Relaxed structures from a DFT study of an adlayer of acac on Si-terminated IrSi(011) (axes b < a < c)

They can include metastable forms and reference structures, such as a clean host or a free molecule. Learned potentials proposed many of the starting structures, and made any amorphous part.

A slab (C20H28Ir48O8Si48), relaxed in rev-vdW-DF2 with the first 48 atoms held:
152
Lattice="13.176 0 0 -5.5698 11.9409 0 0 0 27.5" pbc="T T F"
Si 6.923 2.416 6
Si -0.296 2.818 6
Si 2.237 5.401 6
Si 8.194 5.803 6
Si -2.449 8.386 6
Si 3.507 8.788 6
Si 6.04 11.371 6
Si -1.179 11.774 6
Ir 0.398 0.6 6.788
Ir 4.62 2.107 6.788
Ir 8.888 3.585 6.788
Ir -0.066 5.092 6.788
Ir 4.201 6.571 6.788
Ir 8.423 8.078 6.788
Ir -0.485 9.556 6.788
Ir 3.737 11.063 6.788
Ir 6.696 0.194 7.05
Ir 10.963 1.672 7.05
Ir 2.009 3.179 7.05
Ir 6.277 4.657 7.05
Ir -2.677 6.164 7.05
Ir 1.59 7.643 7.05
Ir 5.812 9.15 7.05
Ir -3.096 10.628 7.05
Si 2.703 0.961 7.837
Si 8.66 1.364 7.837
Si 11.193 3.947 7.837
Si 3.973 4.349 7.837
Si 6.506 6.932 7.837
Si -0.713 7.334 7.837
Si 1.82 9.917 7.837
Si 7.777 10.319 7.837
Si 12.434 0.724 8.916
Si 5.215 1.126 8.916
Si 7.747 3.709 8.916
Si 0.528 4.111 8.916
Si 3.061 6.694 8.916
Si 9.018 7.096 8.916
Si -1.625 9.68 8.916
Si 4.331 10.082 8.916
Ir 10.131 0.415 9.704
Ir 1.222 1.894 9.704
Ir 5.444 3.401 9.704
Ir 9.712 4.879 9.704
Ir 0.758 6.386 9.704
Ir 5.025 7.864 9.704
Ir -3.929 9.371 9.704
Ir 0.339 10.849 9.704
Ir 7.505 1.487 9.902
Ir -1.363 2.978 9.877
Ir 2.818 4.473 9.901
Ir 7.126 5.963 9.877
Ir -1.868 7.458 9.901
Ir 2.44 8.949 9.877
Ir 6.621 10.443 9.902
Ir -2.246 11.933 9.877
Si 3.491 2.264 10.745
Si 9.512 2.646 10.656
Si -1.196 5.25 10.745
Si 4.824 5.632 10.657
Si 7.292 8.235 10.748
Si 0.139 8.617 10.657
Si 2.606 11.22 10.748
Si -4.547 11.601 10.656
Si 0.124 2.081 11.912
Si 6.064 2.424 11.914
Si 8.613 5.067 11.913
Si 1.378 5.411 11.913
Si 3.929 8.052 11.915
Si -3.308 8.397 11.913
Si -0.758 11.037 11.914
Si 5.181 11.38 11.914
Ir 10.961 1.796 12.42
Ir 6.274 4.78 12.417
Ir 1.588 7.766 12.417
Ir -3.097 10.753 12.421
Ir 6.833 0.21 12.598
Ir 8.329 2.791 12.649
Ir 2.146 3.197 12.59
Ir -2.541 6.182 12.59
Ir 5.95 9.166 12.599
Ir 7.446 11.746 12.65
Ir 3.643 5.777 12.652
Ir -1.043 8.762 12.651
Ir 4.159 1.279 12.773
Ir -0.528 4.264 12.773
Ir 7.964 7.25 12.775
Ir 3.277 10.235 12.776
Si 9.071 0.628 13.524
Si 1.813 0.911 13.52
Si 4.381 3.612 13.521
Si 10.303 3.895 13.52
Si -0.304 6.597 13.521
Si 5.62 6.875 13.526
Si 8.188 9.584 13.525
Si 0.933 9.862 13.525
H 6.363 1.83 15.082
H 1.678 4.822 15.086
H -2.973 7.857 15.086
H 5.507 10.836 15.088
O 9.403 0.898 15.24
O 4.711 3.863 15.239
O 0.026 6.85 15.239
O 8.524 9.856 15.241
O 1.634 0.914 15.274
O 10.125 3.895 15.274
O 5.47 6.839 15.284
O 0.778 9.83 15.282
C 10.629 0.885 15.757
C 5.935 3.82 15.758
C 1.25 6.813 15.759
C -3.425 9.847 15.754
C 6.509 2.461 15.978
C 1.829 5.456 15.98
C -2.805 8.505 15.965
C 5.673 11.483 15.968
C 2.388 0.396 16.213
H 7.577 2.491 16.227
C 10.877 3.375 16.214
H 2.897 5.489 16.223
C 6.246 6.306 16.197
H -1.729 8.57 16.166
C 1.554 9.3 16.198
H 6.749 11.542 16.174
C 11.23 2.023 16.307
C 6.573 4.948 16.289
C 1.883 7.942 16.29
C -2.826 10.986 16.305
H 3.452 2.191 16.637
H -1.231 5.168 16.639
H 7.375 8.072 16.573
H 2.672 11.072 16.573
H 5.955 1.965 16.797
H 1.28 4.961 16.803
H -3.306 8.009 16.818
H 5.167 10.986 16.817
H 7.43 4.722 16.928
H 2.74 7.719 16.93
H 12.08 1.813 16.962
H -1.975 10.778 16.959
C 6.828 7.304 17.147
C 2.131 10.299 17.148
C 2.91 1.402 17.188
C -1.776 4.381 17.189
H 2.061 1.9 17.686
H 10.552 4.881 17.685
H 6.01 7.831 17.667
H 1.311 10.821 17.67
H 7.487 6.842 17.893
H 2.795 9.841 17.891
H 3.558 0.953 17.951
H -1.13 3.931 17.954

A slab (C20H28Ir48O8Si48), relaxed in rev-vdW-DF2 with the first 48 atoms held:
152
Lattice="13.176 0 0 -5.5698 11.9409 0 0 0 27.5" pbc="T T F"
Si 6.923 2.416 6
Si -0.296 2.818 6
Si 2.237 5.401 6
Si 8.194 5.803 6
Si -2.449 8.386 6
Si 3.507 8.788 6
Si 6.04 11.371 6
Si -1.179 11.774 6
Ir 0.398 0.6 6.788
Ir 4.62 2.107 6.788
Ir 8.888 3.585 6.788
Ir -0.066 5.092 6.788
Ir 4.201 6.571 6.788
Ir 8.423 8.078 6.788
Ir -0.485 9.556 6.788
Ir 3.737 11.063 6.788
Ir 6.696 0.194 7.05
Ir 10.963 1.672 7.05
Ir 2.009 3.179 7.05
Ir 6.277 4.657 7.05
Ir -2.677 6.164 7.05
Ir 1.59 7.643 7.05
Ir 5.812 9.15 7.05
Ir -3.096 10.628 7.05
Si 2.703 0.961 7.837
Si 8.66 1.364 7.837
Si 11.193 3.947 7.837
Si 3.973 4.349 7.837
Si 6.506 6.932 7.837
Si -0.713 7.334 7.837
Si 1.82 9.917 7.837
Si 7.777 10.319 7.837
Si 12.434 0.724 8.916
Si 5.215 1.126 8.916
Si 7.747 3.709 8.916
Si 0.528 4.111 8.916
Si 3.061 6.694 8.916
Si 9.018 7.096 8.916
Si -1.625 9.68 8.916
Si 4.331 10.082 8.916
Ir 10.131 0.415 9.704
Ir 1.222 1.894 9.704
Ir 5.444 3.401 9.704
Ir 9.712 4.879 9.704
Ir 0.758 6.386 9.704
Ir 5.025 7.864 9.704
Ir -3.929 9.371 9.704
Ir 0.339 10.849 9.704
Ir 7.505 1.487 9.9
Ir -1.361 2.981 9.88
Ir 2.818 4.47 9.91
Ir 7.126 5.959 9.871
Ir -1.867 7.455 9.902
Ir 2.439 8.948 9.877
Ir 6.622 10.444 9.896
Ir -2.247 11.936 9.879
Si 9.515 2.644 10.658
Si 4.829 5.629 10.653
Si 7.301 8.232 10.729
Si 0.136 8.618 10.659
Si 2.607 11.221 10.745
Si -4.555 11.607 10.658
Si 3.481 2.266 10.764
Si -1.197 5.25 10.756
Si 0.14 2.082 11.918
Si 6.072 2.425 11.91
Si 8.624 5.058 11.91
Si 1.381 5.4 11.919
Si 3.921 8.051 11.909
Si -3.308 8.387 11.914
Si -0.762 11.038 11.917
Si 5.19 11.389 11.911
Ir 10.971 1.799 12.424
Ir 6.282 4.784 12.421
Ir 1.586 7.763 12.417
Ir -3.105 10.738 12.398
Ir 6.837 0.209 12.594
Ir 2.152 3.188 12.648
Ir 3.645 5.774 12.645
Ir -2.54 6.181 12.61
Ir 5.953 9.17 12.558
Ir 8.337 2.788 12.653
Ir -1.043 8.763 12.657
Ir 7.458 11.753 12.668
Ir 4.171 1.278 12.794
Ir -0.522 4.263 12.784
Ir 7.957 7.236 12.753
Ir 3.282 10.236 12.77
Si 9.077 0.624 13.523
Si 4.407 3.626 13.532
Si 10.309 3.893 13.528
Si -0.304 6.601 13.531
Si 5.616 6.893 13.504
Si 8.178 9.566 13.516
Si 0.938 9.863 13.523
Si 1.833 0.889 13.559
H 6.569 2.052 15.085
H 1.683 4.843 15.087
H 5.492 10.808 15.08
H 4.448 0.934 15.179
O 9.418 0.886 15.238
O 4.76 3.939 15.238
O 0.024 6.869 15.248
O 5.366 6.986 15.245
H -3.139 7.479 15.158
O 1.78 0.485 15.307
O 10.146 3.884 15.285
O 8.446 9.624 15.254
O 0.787 9.85 15.283
C 10.65 0.869 15.739
C 5.979 4.01 15.76
C 1.248 6.831 15.766
C 6.733 2.732 15.936
C -3.566 9.436 15.86
C 5.698 11.466 15.942
C -2.779 11.848 15.927
C 1.833 5.476 15.981
H 7.81 2.907 16.05
C -3.202 8.02 16.132
H 6.781 11.527 16.105
C 3.966 0.764 16.187
C 10.909 3.355 16.212
H 2.903 5.513 16.219
C 1.556 9.318 16.202
C -2.709 10.477 16.216
C 11.259 2.003 16.292
C 6.026 6.498 16.263
C 1.88 7.96 16.299
C 6.46 5.173 16.375
H 3.676 1.766 16.537
H -1.182 5.137 16.635
H 2.673 11.092 16.583
H 9.173 7.516 16.696
H -2.243 7.92 16.654
H -1.797 10.165 16.728
H 4.711 0.299 16.845
H 6.359 2.215 16.84
H 1.292 4.975 16.806
H 5.225 10.988 16.821
H 12.116 1.786 16.936
H 2.734 7.737 16.943
H 6.871 8.368 16.852
H 7.275 5.008 17.086
C -1.728 4.353 17.187
C 2.135 10.316 17.155
C 6.344 7.516 17.313
H 10.607 4.857 17.692
H 5.401 7.915 17.724
H 1.318 10.831 17.687
H -1.08 3.895 17.944
H 2.802 9.854 17.894
H 6.936 7.098 18.137

A slab (C25H35Ir48O10Si48), relaxed in rev-vdW-DF2 with the first 48 atoms held:
166
Lattice="13.176 0 0 -5.5698 11.9409 0 0 0 27.5" pbc="T T F"
Si 6.923 2.416 6
Si -0.296 2.818 6
Si 2.237 5.401 6
Si 8.194 5.803 6
Si -2.449 8.386 6
Si 3.507 8.788 6
Si 6.04 11.371 6
Si -1.179 11.774 6
Ir 0.398 0.6 6.788
Ir 4.62 2.107 6.788
Ir 8.888 3.585 6.788
Ir -0.066 5.092 6.788
Ir 4.201 6.571 6.788
Ir 8.423 8.078 6.788
Ir -0.485 9.556 6.788
Ir 3.737 11.063 6.788
Ir 6.696 0.194 7.05
Ir 10.963 1.672 7.05
Ir 2.009 3.179 7.05
Ir 6.277 4.657 7.05
Ir -2.677 6.164 7.05
Ir 1.59 7.643 7.05
Ir 5.812 9.15 7.05
Ir -3.096 10.628 7.05
Si 2.703 0.961 7.837
Si 8.66 1.364 7.837
Si 11.193 3.947 7.837
Si 3.973 4.349 7.837
Si 6.506 6.932 7.837
Si -0.713 7.334 7.837
Si 1.82 9.917 7.837
Si 7.777 10.319 7.837
Si 12.434 0.724 8.916
Si 5.215 1.126 8.916
Si 7.747 3.709 8.916
Si 0.528 4.111 8.916
Si 3.061 6.694 8.916
Si 9.018 7.096 8.916
Si -1.625 9.68 8.916
Si 4.331 10.082 8.916
Ir 10.131 0.415 9.704
Ir 1.222 1.894 9.704
Ir 5.444 3.401 9.704
Ir 9.712 4.879 9.704
Ir 0.758 6.386 9.704
Ir 5.025 7.864 9.704
Ir -3.929 9.371 9.704
Ir 0.339 10.849 9.704
Ir 7.51 1.488 9.881
Ir 2.812 4.469 9.921
Ir 7.125 5.947 9.859
Ir 2.439 8.934 9.873
Ir 6.625 10.44 9.902
Ir -2.277 11.906 9.942
Ir -1.36 3.008 9.965
Ir -1.833 7.513 9.968
Si 4.834 5.636 10.625
Si 3.503 2.266 10.675
Si 9.511 2.626 10.696
Si -1.218 5.285 10.733
Si 7.286 8.226 10.731
Si 0.174 8.629 10.688
Si 2.64 11.209 10.697
Si -4.569 11.578 10.703
Si 1.321 5.412 11.838
Si 0.043 1.989 11.853
Si 6.066 2.402 11.872
Si 8.606 5 11.909
Si 3.893 8.009 11.921
Si -3.354 8.346 11.879
Si -0.815 10.975 11.861
Si 5.179 11.346 11.945
Ir 6.787 0.183 12.442
Ir 6.258 4.753 12.375
Ir 10.893 1.722 12.517
Ir 1.532 7.765 12.468
Ir 2.053 3.239 12.611
Ir 3.605 5.743 12.586
Ir -2.55 6.112 12.57
Ir 5.918 9.124 12.572
Ir 4.112 1.269 12.675
Ir 8.3 2.735 12.682
Ir 7.919 7.182 12.735
Ir 3.221 10.178 12.722
Ir -3.06 10.67 12.692
Ir 7.467 11.693 12.735
Ir -0.6 4.09 12.818
Ir -1.146 8.657 12.756
Si 1.786 0.99 13.434
Si 4.415 3.573 13.407
Si 8.992 0.522 13.537
Si -0.291 6.486 13.48
Si 5.589 6.813 13.518
Si 8.146 9.45 13.513
Si 0.904 9.926 13.491
Si 10.2 3.901 13.642
C 1.701 3.764 14.664
C -2.397 10.451 14.723
C 0.265 4.426 14.751
C -1.198 9.412 14.752
O 0.361 5.844 14.923
H 2.361 4.579 15.006
O 0.054 10.08 14.973
H 6.687 2.016 15.11
O 4.566 3.802 15.126
H -1.932 11.382 15.092
O 8.978 0.405 15.23
O 1.757 1.4 15.199
O 9.669 4.239 15.259
O 5.415 6.808 15.264
O 8.577 9.576 15.266
H 5.78 11.501 15.285
C 1.902 2.632 15.569
C -3.511 10.143 15.636
H -2.318 7.798 15.689
C 5.684 3.741 15.843
H -0.539 7.658 15.848
C -1.382 8.359 15.828
H -0.673 2.835 15.89
H 10.573 1.964 16.032
C -0.488 3.916 15.95
H -1.42 4.47 16.045
C 3.777 11.297 16.007
C 6.248 2.379 16.061
C 5.252 11.089 16.158
H 5.456 1.656 16.314
C 5.919 6.231 16.314
H 5.494 10.025 16.274
H 1.763 10.768 16.3
C 6.228 4.856 16.448
O 9.014 6.8 16.421
C 9.745 3.884 16.531
H 1.929 7.816 16.586
C 2.795 10.556 16.587
H 7.029 2.372 16.83
H -1.402 8.854 16.818
C 10.089 2.466 16.874
H 0.092 4.144 16.863
C 2.324 2.81 16.99
H 9.176 1.898 17.102
H 3.283 2.291 17.149
H 6.84 7.962 17.114
C -3.479 10.568 17.063
H 5.616 11.601 17.065
H 6.974 4.644 17.216
H -4.117 11.466 17.151
H 2.441 3.867 17.253
H -2.467 10.827 17.397
C 9.329 6.204 17.458
C 6.177 7.148 17.451
C 1.942 8.382 17.535
C 3.036 9.427 17.476
C 9.55 4.779 17.558
H 0.95 8.848 17.628
H 1.587 2.338 17.66
H -3.916 9.786 17.699
H 10.739 2.431 17.76
H 5.232 7.625 17.767
O 4.076 9.288 18.134
H 6.624 6.628 18.305
H 2.123 7.693 18.369
H 9.694 4.371 18.56
C 9.554 6.996 18.744
H -2.596 7.4 18.727
H 8.858 7.843 18.789
H 9.451 6.384 19.65

A slab (C25H35Ir48O10Si48), relaxed in rev-vdW-DF2 with the first 48 atoms held:
166
Lattice="13.176 0 0 -5.5698 11.9409 0 0 0 27.5" pbc="T T F"
Si 6.923 2.416 6
Si -0.296 2.818 6
Si 2.237 5.401 6
Si 8.194 5.803 6
Si -2.449 8.386 6
Si 3.507 8.788 6
Si 6.04 11.371 6
Si -1.179 11.774 6
Ir 0.398 0.6 6.788
Ir 4.62 2.107 6.788
Ir 8.888 3.585 6.788
Ir -0.066 5.092 6.788
Ir 4.201 6.571 6.788
Ir 8.423 8.078 6.788
Ir -0.485 9.556 6.788
Ir 3.737 11.063 6.788
Ir 6.696 0.194 7.05
Ir 10.963 1.672 7.05
Ir 2.009 3.179 7.05
Ir 6.277 4.657 7.05
Ir -2.677 6.164 7.05
Ir 1.59 7.643 7.05
Ir 5.812 9.15 7.05
Ir -3.096 10.628 7.05
Si 2.703 0.961 7.837
Si 8.66 1.364 7.837
Si 11.193 3.947 7.837
Si 3.973 4.349 7.837
Si 6.506 6.932 7.837
Si -0.713 7.334 7.837
Si 1.82 9.917 7.837
Si 7.777 10.319 7.837
Si 12.434 0.724 8.916
Si 5.215 1.126 8.916
Si 7.747 3.709 8.916
Si 0.528 4.111 8.916
Si 3.061 6.694 8.916
Si 9.018 7.096 8.916
Si -1.625 9.68 8.916
Si 4.331 10.082 8.916
Ir 10.131 0.415 9.704
Ir 1.222 1.894 9.704
Ir 5.444 3.401 9.704
Ir 9.712 4.879 9.704
Ir 0.758 6.386 9.704
Ir 5.025 7.864 9.704
Ir -3.929 9.371 9.704
Ir 0.339 10.849 9.704
Ir 7.511 1.506 9.883
Ir 2.823 4.478 9.933
Ir 2.435 8.937 9.876
Ir 6.629 10.453 9.888
Ir -2.275 11.909 9.937
Ir -1.361 3.009 9.968
Ir 7.105 5.923 9.986
Ir -1.828 7.516 9.965
Si 3.504 2.277 10.666
Si 9.514 2.627 10.717
Si -1.203 5.287 10.728
Si 4.842 5.606 10.7
Si 7.29 8.251 10.706
Si 0.171 8.634 10.687
Si 2.627 11.226 10.698
Si -4.567 11.588 10.697
Si 1.357 5.44 11.841
Si 0.048 2.013 11.855
Si 6.089 2.518 11.88
Si 8.592 5.024 11.926
Si 3.875 8.051 11.868
Si -3.343 8.365 11.87
Si -0.794 10.995 11.858
Si 5.17 11.406 11.918
Ir 6.793 0.234 12.454
Ir -2.547 6.131 12.543
Ir 1.544 7.785 12.466
Ir 5.918 9.201 12.516
Ir 10.912 1.747 12.559
Ir 2.047 3.267 12.625
Ir 4.12 1.293 12.658
Ir 8.348 2.75 12.729
Ir 3.656 5.776 12.662
Ir 7.915 7.236 12.714
Ir 3.216 10.206 12.721
Ir -3.042 10.691 12.672
Ir 7.473 11.713 12.726
Ir -0.596 4.115 12.831
Ir -1.138 8.664 12.765
Ir 6.372 4.764 12.98
Si 1.793 0.999 13.419
Si 5.559 7.041 13.448
Si 4.297 3.546 13.462
Si -0.275 6.497 13.479
Si 8.152 9.491 13.489
Si 0.906 9.953 13.484
Si 9.026 0.511 13.556
Si 10.241 3.946 13.644
C 1.689 3.757 14.692
C -2.388 10.467 14.709
C 0.257 4.436 14.772
C -1.187 9.425 14.757
O 0.369 5.854 14.93
H 6.314 1.607 15.037
C 6.012 3.743 15.039
O 0.068 10.091 14.976
H 2.351 4.558 15.065
C 6.589 5.054 15.113
H -1.924 11.398 15.08
O 1.743 1.382 15.185
O 4.615 3.625 15.163
O 8.579 9.607 15.238
O 9.136 0.363 15.253
H 7.798 2.564 15.322
O 9.719 4.357 15.269
O 5.353 7.088 15.26
H 6.012 11.618 15.264
H 7.66 5.113 15.354
C 6.719 2.515 15.51
C 1.88 2.607 15.58
C -3.505 10.157 15.618
H -2.315 7.818 15.708
C -1.373 8.376 15.841
H -0.686 2.861 15.929
C 5.835 6.083 15.855
H -0.537 7.667 15.854
C 4.026 11.219 15.935
C -0.486 3.94 15.987
H 2.397 7.568 16.014
H 10.506 2.064 16.076
H -1.411 4.504 16.096
H 2.082 10.44 16.102
C 5.505 11.185 16.143
O 8.73 6.853 16.349
H 5.858 10.166 16.335
C 3.13 10.295 16.374
C 9.67 3.994 16.541
H 6.554 2.44 16.603
H -1.381 8.874 16.829
C 10.056 2.592 16.921
H 0.112 4.158 16.889
C 2.313 2.755 17
C 2.417 7.985 17.038
H 5.772 11.798 17.024
H 3.341 2.362 17.084
C 3.46 9.082 17.119
C -3.469 10.543 17.057
H 9.165 2.024 17.226
H 1.408 8.386 17.22
H -4.166 11.389 17.19
H 2.31 3.801 17.324
C 5.57 5.906 17.299
H 4.678 5.252 17.363
C 8.915 6.258 17.421
H -2.469 10.854 17.378
C 9.281 4.864 17.538
H 1.668 2.152 17.658
H -3.842 9.712 17.673
H 10.753 2.605 17.771
H 6.395 5.371 17.788
H 5.334 6.869 17.776
H 2.64 7.187 17.757
O 4.507 8.919 17.759
H 9.316 4.45 18.548
H 8.023 7.825 18.604
C 8.764 7.024 18.73
H -3.442 7.485 18.983
H 8.478 6.38 19.573

A slab (C25H35Ir48O10Si48), relaxed in rev-vdW-DF2 with the first 48 atoms held:
166
Lattice="13.176 0 0 -5.5698 11.9409 0 0 0 27.5" pbc="T T F"
Si 6.923 2.416 6
Si -0.296 2.818 6
Si 2.237 5.401 6
Si 8.194 5.803 6
Si -2.449 8.386 6
Si 3.507 8.788 6
Si 6.04 11.371 6
Si -1.179 11.774 6
Ir 0.398 0.6 6.788
Ir 4.62 2.107 6.788
Ir 8.888 3.585 6.788
Ir -0.066 5.092 6.788
Ir 4.201 6.571 6.788
Ir 8.423 8.078 6.788
Ir -0.485 9.556 6.788
Ir 3.737 11.063 6.788
Ir 6.696 0.194 7.05
Ir 10.963 1.672 7.05
Ir 2.009 3.179 7.05
Ir 6.277 4.657 7.05
Ir -2.677 6.164 7.05
Ir 1.59 7.643 7.05
Ir 5.812 9.15 7.05
Ir -3.096 10.628 7.05
Si 2.703 0.961 7.837
Si 8.66 1.364 7.837
Si 11.193 3.947 7.837
Si 3.973 4.349 7.837
Si 6.506 6.932 7.837
Si -0.713 7.334 7.837
Si 1.82 9.917 7.837
Si 7.777 10.319 7.837
Si 12.434 0.724 8.916
Si 5.215 1.126 8.916
Si 7.747 3.709 8.916
Si 0.528 4.111 8.916
Si 3.061 6.694 8.916
Si 9.018 7.096 8.916
Si -1.625 9.68 8.916
Si 4.331 10.082 8.916
Ir 10.131 0.415 9.704
Ir 1.222 1.894 9.704
Ir 5.444 3.401 9.704
Ir 9.712 4.879 9.704
Ir 0.758 6.386 9.704
Ir 5.025 7.864 9.704
Ir -3.929 9.371 9.704
Ir 0.339 10.849 9.704
Ir 7.507 1.477 9.884
Ir 2.819 4.481 9.939
Ir 7.116 5.941 9.867
Ir 2.444 8.959 9.895
Ir 6.623 10.436 9.879
Ir -2.28 11.905 9.941
Ir -1.35 3.022 9.959
Ir -1.835 7.511 9.975
Si 9.509 2.641 10.642
Si 3.494 2.274 10.666
Si -1.215 5.294 10.737
Si 4.823 5.646 10.668
Si 7.304 8.213 10.707
Si 0.17 8.63 10.685
Si -4.572 11.573 10.699
Si 2.668 11.184 10.786
Si 0.065 1.992 11.843
Si 1.359 5.422 11.849
Si 6.029 2.386 11.855
Si 8.575 5.033 11.901
Si 3.896 8.033 11.904
Si -3.367 8.313 11.895
Si -0.81 10.95 11.854
Si 5.166 11.352 11.907
Ir 10.884 1.72 12.423
Ir 6.233 4.719 12.38
Ir 6.802 0.177 12.464
Ir 1.542 7.789 12.453
Ir 5.938 9.181 12.455
Ir 4.096 1.221 12.638
Ir 8.264 2.754 12.602
Ir 2.068 3.248 12.643
Ir -2.574 6.095 12.591
Ir 3.647 5.78 12.678
Ir -3.059 10.646 12.7
Ir 7.475 11.707 12.732
Ir -0.593 4.081 12.79
Ir 7.821 7.181 12.779
Ir -1.143 8.636 12.778
Ir 3.294 10.185 12.991
Si 1.799 0.979 13.424
Si 4.413 3.521 13.448
Si 8.949 0.681 13.543
Si -0.291 6.472 13.472
Si 8.158 9.436 13.496
Si 0.891 9.94 13.486
Si 10.222 3.84 13.56
Si 5.528 6.847 13.788
C 1.644 3.72 14.693
C -2.394 10.437 14.733
C 0.21 4.402 14.763
C -1.179 9.393 14.777
H 6.115 11.764 14.819
O 0.331 5.822 14.922
H 2.735 6.688 14.976
O 5.014 8.156 14.986
O 0.074 10.068 14.986
H 2.31 4.514 15.071
C 4.119 10.958 15.068
H -1.928 11.367 15.102
O 9.061 0.267 15.189
O 1.735 1.348 15.192
O 4.524 3.356 15.172
O 9.838 3.58 15.217
O 5.698 5.741 15.205
H 6.208 1.269 15.312
H 8.271 5.815 15.276
H 9.967 6.193 15.34
O 8.6 9.513 15.265
C 3.803 8.467 15.405
C 3.336 9.796 15.395
H 6.062 10.096 15.515
C 5.56 11.064 15.475
C 1.82 2.574 15.592
C -3.502 10.12 15.639
C 2.905 7.365 15.841
H 2.343 9.972 15.816
H -0.876 2.863 15.911
C 9.15 5.755 15.942
H -0.527 7.645 15.899
H -2.294 7.87 15.855
C -1.33 8.392 15.909
C -0.579 3.921 15.955
C 5.473 3.107 16.068
H -1.468 4.539 16.067
H 1.93 7.73 16.184
C 5.819 1.673 16.27
C 9.494 4.339 16.25
C 5.991 5.495 16.427
H 4.924 1.07 16.496
H 5.54 11.543 16.471
H 3.377 6.758 16.632
C 6.034 4.132 16.816
H 8.989 6.351 16.848
H 0.016 4.104 16.867
H 6.856 7.417 16.858
H -1.262 8.928 16.873
H 6.581 1.531 17.047
C 2.128 2.732 17.044
C -3.49 10.538 17.071
H -4.194 11.384 17.175
H 3.038 2.164 17.291
H 2.271 3.782 17.32
O 10.654 1.777 17.38
C 6.31 6.613 17.372
H -2.496 10.863 17.4
C 9.466 3.845 17.529
H 1.304 2.306 17.641
H 6.607 3.865 17.703
H 5.369 7.054 17.741
H -3.863 9.724 17.711
C 9.907 2.538 18
H 6.876 6.251 18.241
H 9.069 4.523 18.288
H 8.306 1.987 19.35
C 9.397 2.143 19.382
H 9.882 1.214 19.703
H 9.586 2.938 20.12
